Relaxed structures from a DFT study of Al substituting for Rh at the Σ5 (310)[001] symmetric tilt grain boundary in CsCl-type RhAl

They can include metastable forms and reference structures, such as a clean host or a free molecule. Learned potentials proposed many of the starting structures, and made any amorphous part.

A periodic cell (78 Al and 78 Rh atoms), relaxed in r2SCAN with the first 24 atoms held:
156
Lattice="8.9356 0 0 0 9.419 0 0 0 25.4271" pbc="T T T"
Rh 0 4.357 0
Rh 2.979 4.357 0
Rh 5.957 4.357 0
Al 1.489 8.92 0
Al 4.468 8.92 0
Al 7.446 8.92 0
Rh 0 1.324 1.293
Rh 2.979 1.324 1.293
Rh 5.957 1.324 1.293
Al 1.489 6.071 1.302
Al 4.468 6.071 1.302
Al 7.446 6.071 1.302
Al 1.489 3.238 1.938
Al 4.468 3.238 1.938
Al 7.446 3.238 1.938
Al 1.489 3.238 23.49
Al 4.468 3.238 23.49
Al 7.446 3.238 23.49
Rh 0 1.324 24.134
Rh 2.979 1.324 24.134
Rh 5.957 1.324 24.134
Al 1.489 6.071 24.125
Al 4.468 6.071 24.125
Al 7.446 6.071 24.125
Rh 0 7.962 2.077
Rh 2.979 7.962 2.077
Rh 5.957 7.962 2.077
Al 1.489 0.447 3.057
Al 4.468 0.447 3.057
Al 7.446 0.447 3.057
Rh -0.001 5.104 3.058
Rh 2.978 5.104 3.058
Rh 5.957 5.104 3.058
Rh -0.001 2.353 4.022
Rh 2.978 2.353 4.022
Rh 5.957 2.353 4.022
Al 1.489 7.06 3.969
Al 4.467 7.06 3.969
Al 7.446 7.06 3.969
Al 1.488 4.204 4.95
Al 4.467 4.205 4.95
Al 7.446 4.204 4.95
Rh -0.001 8.936 4.955
Rh 2.978 8.936 4.955
Rh 5.956 8.936 4.955
Al 1.488 1.418 5.875
Al 4.467 1.417 5.875
Al 7.445 1.418 5.875
Rh 2.978 6.113 5.859
Rh 5.956 6.113 5.859
Rh 8.935 6.113 5.858
Al 1.488 7.998 6.839
Al 4.467 7.998 6.839
Al 7.445 7.998 6.839
Rh 2.977 3.304 6.855
Rh 5.956 3.304 6.855
Rh 8.935 3.304 6.855
Rh 2.977 0.48 7.759
Rh 5.956 0.48 7.759
Rh 8.934 0.48 7.759
Al 1.488 5.212 7.764
Al 4.466 5.212 7.764
Al 7.445 5.212 7.764
Al 1.488 2.356 8.745
Al 4.466 2.356 8.745
Al 7.445 2.356 8.745
Rh 2.977 7.063 8.692
Rh 5.955 7.063 8.692
Rh 8.934 7.063 8.692
Rh 2.977 4.312 9.656
Rh 5.956 4.312 9.656
Rh 8.934 4.312 9.656
Al 1.487 8.969 9.658
Al 4.466 8.969 9.656
Al 7.444 8.969 9.658
Rh 2.976 1.454 10.637
Rh 5.955 1.454 10.637
Rh 8.933 1.454 10.637
Al 1.488 6.175 10.779
Al 4.466 6.175 10.779
Al 7.445 6.175 10.779
Al 1.487 3.346 11.412
Al 4.466 3.346 11.412
Al 7.444 3.346 11.412
Rh 2.977 8.091 11.42
Rh 5.954 8.091 11.42
Rh 8.933 8.091 11.421
Al 1.489 0.495 12.713
Al 4.468 0.495 12.714
Al 7.447 0.495 12.713
Rh -0.001 5.058 12.718
Rh 2.978 5.059 12.717
Rh 5.956 5.059 12.717
Al 1.491 3.343 14.018
Al 4.47 3.344 14.017
Al 7.448 3.343 14.018
Rh 0.003 8.088 14.007
Rh 2.981 8.088 14.006
Rh 5.96 8.088 14.006
Al 1.491 6.175 14.656
Al 4.469 6.175 14.656
Al 7.448 6.175 14.656
Rh 0.003 1.451 14.792
Rh 2.981 1.451 14.792
Rh 5.96 1.451 14.792
Rh 0.002 4.308 15.773
Rh 2.98 4.308 15.773
Rh 5.959 4.308 15.773
Al 1.492 8.965 15.771
Al 4.47 8.964 15.771
Al 7.449 8.965 15.771
Al 1.491 2.354 16.683
Al 4.469 2.354 16.683
Al 7.448 2.354 16.683
Rh 0.002 7.061 16.737
Rh 2.981 7.061 16.737
Rh 5.959 7.061 16.737
Rh 0.001 0.478 17.669
Rh 2.98 0.478 17.669
Rh 5.958 0.478 17.669
Al 1.491 5.21 17.665
Al 4.469 5.21 17.665
Al 7.448 5.21 17.665
Rh 0.002 3.301 18.573
Rh 2.98 3.301 18.573
Rh 5.959 3.301 18.573
Al 1.49 7.996 18.589
Al 4.469 7.996 18.589
Al 7.448 7.996 18.589
Al 1.49 1.417 19.553
Al 4.469 1.417 19.553
Al 7.447 1.416 19.553
Rh 0.001 6.111 19.57
Rh 2.979 6.111 19.57
Rh 5.958 6.111 19.57
Al 1.49 4.203 20.479
Al 4.468 4.203 20.478
Al 7.447 4.203 20.478
Rh 0.001 8.934 20.472
Rh 2.979 8.934 20.472
Rh 5.958 8.934 20.472
Rh 0 2.351 21.405
Rh 2.979 2.351 21.405
Rh 5.957 2.351 21.405
Al 1.49 7.058 21.459
Al 4.468 7.058 21.459
Al 7.447 7.058 21.459
Al 1.489 0.448 22.37
Al 4.468 0.448 22.37
Al 7.446 0.448 22.37
Rh 0 5.104 22.37
Rh 2.979 5.104 22.37
Rh 5.957 5.104 22.37
Rh -0.001 7.962 23.35
Rh 2.978 7.962 23.35
Rh 5.957 7.962 23.35

A slab (79 Al and 77 Rh atoms), relaxed in r2SCAN with the first 24 atoms held:
156
Lattice="8.9356 0 0 0 9.419 0 0 0 38.47" pbc="T T F"
Al 1.491 3.22 15.878
Al 4.47 3.22 15.878
Al 7.448 3.22 15.878
Rh 0.002 1.298 16.538
Rh 2.98 1.298 16.538
Rh 5.959 1.298 16.538
Al 1.491 6.065 16.52
Al 4.47 6.065 16.52
Al 7.448 6.065 16.52
Rh 0.002 4.334 17.822
Rh 2.98 4.334 17.822
Rh 5.959 4.334 17.822
Al 1.491 8.882 17.813
Al 4.47 8.882 17.813
Al 7.448 8.882 17.813
Rh 0.002 1.294 19.109
Rh 2.98 1.294 19.109
Rh 5.959 1.294 19.109
Al 1.491 6.041 19.126
Al 4.47 6.041 19.126
Al 7.448 6.041 19.126
Al 1.491 3.213 19.758
Al 4.47 3.213 19.758
Al 7.448 3.213 19.758
Al 7.448 3.15 6.474
Al 1.513 3.182 6.487
Al 4.449 3.183 6.486
Rh 0.01 1.417 7.345
Rh 2.981 1.372 7.333
Rh 5.95 1.417 7.345
Al 7.448 6.073 7.419
Al 1.489 8.897 8.084
Al 4.472 8.897 8.084
Al 7.448 8.947 8.088
Rh 2.981 4.234 8.19
Rh 0.002 4.279 8.158
Rh 5.959 4.279 8.159
Al 1.513 2.359 9.125
Al 4.447 2.359 9.125
Al 7.448 2.379 9.119
Rh 2.98 7.123 9.125
Rh 5.965 7.105 9.095
Rh 8.932 7.105 9.095
Al 1.5 5.23 9.98
Al 4.461 5.23 9.98
Rh 0.003 0.467 10.076
Rh 2.98 0.479 10.085
Rh 5.956 0.467 10.076
Al 7.448 5.192 10.068
Al 7.448 7.984 10.949
Rh 0.008 3.303 10.989
Rh 2.981 3.31 11.009
Rh 5.953 3.303 10.989
Al 1.51 7.987 10.96
Al 4.45 7.987 10.96
Al 1.492 1.407 11.942
Al 4.468 1.407 11.941
Al 7.448 1.406 11.935
Rh 0.008 6.103 11.963
Rh 2.98 6.093 11.979
Rh 5.954 6.102 11.963
Al 1.491 4.199 12.875
Al 4.469 4.199 12.875
Al 7.448 4.198 12.873
Rh 0.002 8.921 12.859
Rh 2.98 8.922 12.868
Rh 5.958 8.921 12.859
Rh 0 2.34 13.812
Rh 2.98 2.34 13.818
Rh 5.96 2.341 13.811
Al 1.493 7.047 13.841
Al 4.468 7.047 13.841
Al 7.448 7.046 13.835
Al 1.489 0.435 14.756
Al 4.471 0.436 14.756
Al 7.448 0.435 14.753
Rh 0.001 5.091 14.773
Rh 2.98 5.089 14.783
Rh 5.959 5.091 14.774
Rh 0.001 7.949 15.734
Rh 5.96 7.95 15.734
Rh 2.981 7.95 15.739
Rh 0.001 7.934 19.903
Rh 2.98 7.934 19.903
Rh 5.958 7.934 19.904
Al 1.49 0.421 20.873
Al 4.47 0.422 20.873
Al 7.448 0.421 20.873
Rh 0.001 5.077 20.885
Rh 2.98 5.08 20.887
Rh 5.958 5.08 20.888
Rh 0.001 2.323 21.84
Rh 2.98 2.324 21.839
Rh 5.959 2.324 21.839
Al 1.49 7.028 21.795
Al 4.469 7.029 21.796
Al 7.448 7.028 21.795
Al 1.491 4.176 22.771
Al 4.47 4.176 22.773
Al 7.449 4.176 22.771
Rh 0.002 8.91 22.785
Rh 2.98 8.911 22.781
Rh 5.96 8.911 22.782
Al 1.49 1.391 23.69
Al 4.47 1.391 23.689
Al 7.449 1.391 23.69
Rh 0.002 6.084 23.698
Rh 2.979 6.086 23.701
Rh 5.96 6.086 23.701
Al 1.49 7.977 24.649
Al 4.47 7.978 24.648
Al 7.45 7.977 24.649
Rh 0.002 3.262 24.669
Rh 2.978 3.264 24.663
Rh 5.962 3.264 24.663
Rh 0.002 0.46 25.61
Rh 2.976 0.461 25.593
Rh 5.963 0.461 25.594
Al 1.489 5.152 25.6
Al 4.47 5.154 25.597
Al 7.45 5.152 25.6
Rh 0.002 7.05 26.532
Rh 2.976 7.051 26.521
Rh 5.963 7.051 26.521
Al 1.484 2.331 26.583
Al 4.47 2.337 26.56
Al 7.455 2.331 26.583
Rh 0.002 4.205 27.474
Rh 2.978 4.206 27.453
Rh 5.962 4.206 27.453
Al 1.483 8.972 27.483
Al 4.47 8.975 27.46
Al 7.457 8.972 27.483
Al 1.484 6.107 28.415
Al 4.47 6.091 28.398
Al 7.455 6.107 28.415
Rh 2.987 1.453 28.492
Rh 5.954 1.453 28.492
Rh 0.003 1.452 28.576
Rh 2.986 8.015 29.265
Rh 5.954 8.015 29.264
Rh 0.002 8.069 29.37
Al 1.486 3.342 29.504
Al 4.47 3.324 29.48
Al 7.454 3.342 29.504
Rh 2.986 5.215 30.19
Rh 5.953 5.214 30.19
Rh 0.002 5.267 30.226
Al 1.561 0.4 30.313
Al 4.47 0.418 30.315
Al 7.38 0.4 30.313
Al 4.47 6.947 31.197
Al 1.532 6.981 31.174
Al 7.408 6.98 31.175
Rh 2.993 8.767 31.978
Rh 5.948 8.767 31.978

A slab (78 Al and 78 Rh atoms), relaxed in r2SCAN with the first 24 atoms held:
156
Lattice="8.9356 0 0 0 9.419 0 0 0 38.47" pbc="T T F"
Al 1.491 3.22 15.878
Al 4.47 3.22 15.878
Al 7.448 3.22 15.878
Rh 0.002 1.298 16.538
Rh 2.98 1.298 16.538
Rh 5.959 1.298 16.538
Al 1.491 6.065 16.52
Al 4.47 6.065 16.52
Al 7.448 6.065 16.52
Rh 0.002 4.334 17.822
Rh 2.98 4.334 17.822
Rh 5.959 4.334 17.822
Al 1.491 8.882 17.813
Al 4.47 8.882 17.813
Al 7.448 8.882 17.813
Rh 0.002 1.294 19.109
Rh 2.98 1.294 19.109
Rh 5.959 1.294 19.109
Al 1.491 6.041 19.126
Al 4.47 6.041 19.126
Al 7.448 6.041 19.126
Al 1.491 3.213 19.758
Al 4.47 3.213 19.758
Al 7.448 3.213 19.758
Al 1.491 3.18 6.509
Al 4.47 3.18 6.509
Al 7.449 3.18 6.509
Rh 0.002 1.37 7.345
Rh 2.98 1.371 7.345
Rh 5.959 1.37 7.345
Al 1.491 8.886 8.116
Al 4.469 8.886 8.115
Al 7.448 8.886 8.116
Rh 0.003 4.233 8.202
Rh 2.981 4.234 8.201
Rh 5.96 4.233 8.202
Al 1.491 2.37 9.124
Al 4.47 2.37 9.124
Al 7.448 2.37 9.124
Rh 0.001 7.107 9.136
Rh 2.979 7.106 9.136
Rh 5.958 7.107 9.136
Al 1.491 5.224 9.984
Al 4.47 5.224 9.984
Al 7.448 5.224 9.984
Rh 0.001 0.48 10.091
Rh 2.98 0.48 10.091
Rh 5.958 0.48 10.091
Al 1.491 7.979 10.948
Al 4.469 7.979 10.948
Al 7.448 7.979 10.948
Rh 0.002 3.308 11.012
Rh 2.981 3.308 11.012
Rh 5.959 3.308 11.012
Al 1.491 1.41 11.941
Al 4.469 1.41 11.941
Al 7.448 1.41 11.941
Rh 0.002 6.093 11.979
Rh 2.98 6.093 11.979
Rh 5.959 6.093 11.979
Al 1.491 4.201 12.874
Al 4.469 4.201 12.874
Al 7.448 4.201 12.874
Rh 0.001 8.92 12.863
Rh 2.98 8.92 12.863
Rh 5.958 8.92 12.863
Rh 0.001 2.342 13.821
Rh 2.98 2.342 13.821
Rh 5.958 2.342 13.821
Al 1.491 7.046 13.835
Al 4.469 7.046 13.835
Al 7.448 7.046 13.835
Al 1.491 0.435 14.752
Al 4.469 0.435 14.752
Al 7.448 0.435 14.752
Rh 0.002 5.089 14.784
Rh 2.98 5.089 14.783
Rh 5.959 5.089 14.783
Rh 0.002 7.95 15.737
Rh 2.981 7.95 15.737
Rh 5.959 7.95 15.736
Rh 0.001 7.934 19.903
Rh 2.979 7.934 19.903
Rh 5.958 7.934 19.903
Al 1.491 0.421 20.874
Al 4.469 0.421 20.873
Al 7.448 0.421 20.873
Rh 0.001 5.079 20.886
Rh 2.98 5.079 20.886
Rh 5.958 5.079 20.886
Rh 0.001 2.322 21.837
Rh 2.98 2.322 21.837
Rh 5.958 2.322 21.837
Al 1.491 7.028 21.794
Al 4.469 7.028 21.795
Al 7.448 7.028 21.795
Al 1.491 4.174 22.771
Al 4.47 4.174 22.772
Al 7.448 4.174 22.772
Rh 0.002 8.909 22.781
Rh 2.98 8.909 22.781
Rh 5.959 8.909 22.781
Al 1.491 1.39 23.69
Al 4.469 1.39 23.69
Al 7.448 1.39 23.69
Rh 0.002 6.085 23.697
Rh 2.98 6.085 23.698
Rh 5.959 6.085 23.698
Al 1.491 7.977 24.649
Al 4.47 7.977 24.649
Al 7.448 7.977 24.649
Rh 0.002 3.261 24.661
Rh 2.981 3.261 24.662
Rh 5.959 3.261 24.662
Rh 0.002 0.459 25.595
Rh 2.98 0.459 25.595
Rh 5.959 0.459 25.595
Al 1.491 5.152 25.598
Al 4.47 5.152 25.598
Al 7.448 5.152 25.598
Rh 0.002 7.048 26.517
Rh 2.98 7.049 26.518
Rh 5.959 7.049 26.518
Al 1.491 2.33 26.576
Al 4.47 2.33 26.576
Al 7.448 2.33 26.576
Rh 0.002 4.204 27.451
Rh 2.98 4.204 27.451
Rh 5.959 4.204 27.451
Al 1.491 8.969 27.48
Al 4.47 8.969 27.48
Al 7.448 8.969 27.48
Al 1.491 6.104 28.41
Al 4.469 6.104 28.41
Al 7.448 6.104 28.41
Rh 0.002 1.448 28.511
Rh 2.981 1.448 28.512
Rh 5.959 1.448 28.512
Rh 0.002 8.018 29.272
Rh 2.98 8.018 29.273
Rh 5.959 8.018 29.273
Al 1.491 3.328 29.483
Al 4.469 3.328 29.483
Al 7.448 3.328 29.483
Rh 0.001 5.221 30.192
Rh 2.98 5.221 30.193
Rh 5.958 5.221 30.192
Al 1.491 0.412 30.342
Al 4.47 0.412 30.343
Al 7.449 0.412 30.342
Al 1.491 6.96 31.216
Al 4.469 6.962 31.216
Al 7.448 6.96 31.216
Rh 0.002 8.766 31.979
Rh 2.98 8.766 31.98
Rh 5.96 8.766 31.98
